Relaxed crystal structures

Sr2AlSi2O6N (P-421m), relaxed in r2SCAN:
{"group": "P-42_1m", "cell": {"a": 7.826, "c": 5.225}, "sites": [["Sr", "4e", 0.3423, 0.1577, 0.5131], ["Al", "2a", 0, 0, 0], ["Si", "4e", 0.1393, 0.3607, 0.9571], ["N", "2c", 0.5, 0, 0.1604], ["O", "4e", 0.1498, 0.3502, 0.2659], ["O", "8f", 0.0919, 0.1706, 0.8254]]}

SrMgSiO4 (Pnma), relaxed in r2SCAN:
{"group": "Pbnm", "cell": {"a": 4.823, "b": 11.568, "c": 6.639}, "sites": [["Mg", "4a", 0, 0, 0], ["Sr", "4c", 0.9544, 0.2763, 0.25], ["Si", "4c", 0.4014, 0.0725, 0.25], ["O", "4c", 0.7367, 0.067, 0.25], ["O", "4c", 0.2624, 0.4466, 0.25], ["O", "8d", 0.2685, 0.1377, 0.053]]}

SrHfSiO5 (C2/c), relaxed in r2SCAN:
{"group": "C2/c", "cell": {"a": 6.87, "b": 9.133, "c": 7.439, "beta": 113.75}, "sites": [["Sr", "4e", 0, 0.1659, 0.25], ["Hf", "4b", 0.5, 0, 0.5], ["Si", "4e", 0, 0.1835, 0.75], ["O", "4e", 0.5, 0.0768, 0.75], ["O", "8f", 0.1811, 0.0736, 0.9016], ["O", "8f", 0.4044, 0.2127, 0.3766]]}

Li2SrSiO4 (Ama2), relaxed in r2SCAN:
{"group": "Ama2", "cell": {"a": 8.313, "b": 8.79, "c": 4.977}, "sites": [["Sr", "4a", 0, 0, 0.582], ["Si", "4b", 0.25, 0.1412, 0.1328], ["Li", "8c", 0.118, 0.2969, 0.6271], ["O", "8c", 0.0911, 0.2256, 0.2581], ["O", "4b", 0.25, 0.1369, 0.8041], ["O", "4b", 0.25, 0.9645, 0.2436]]}
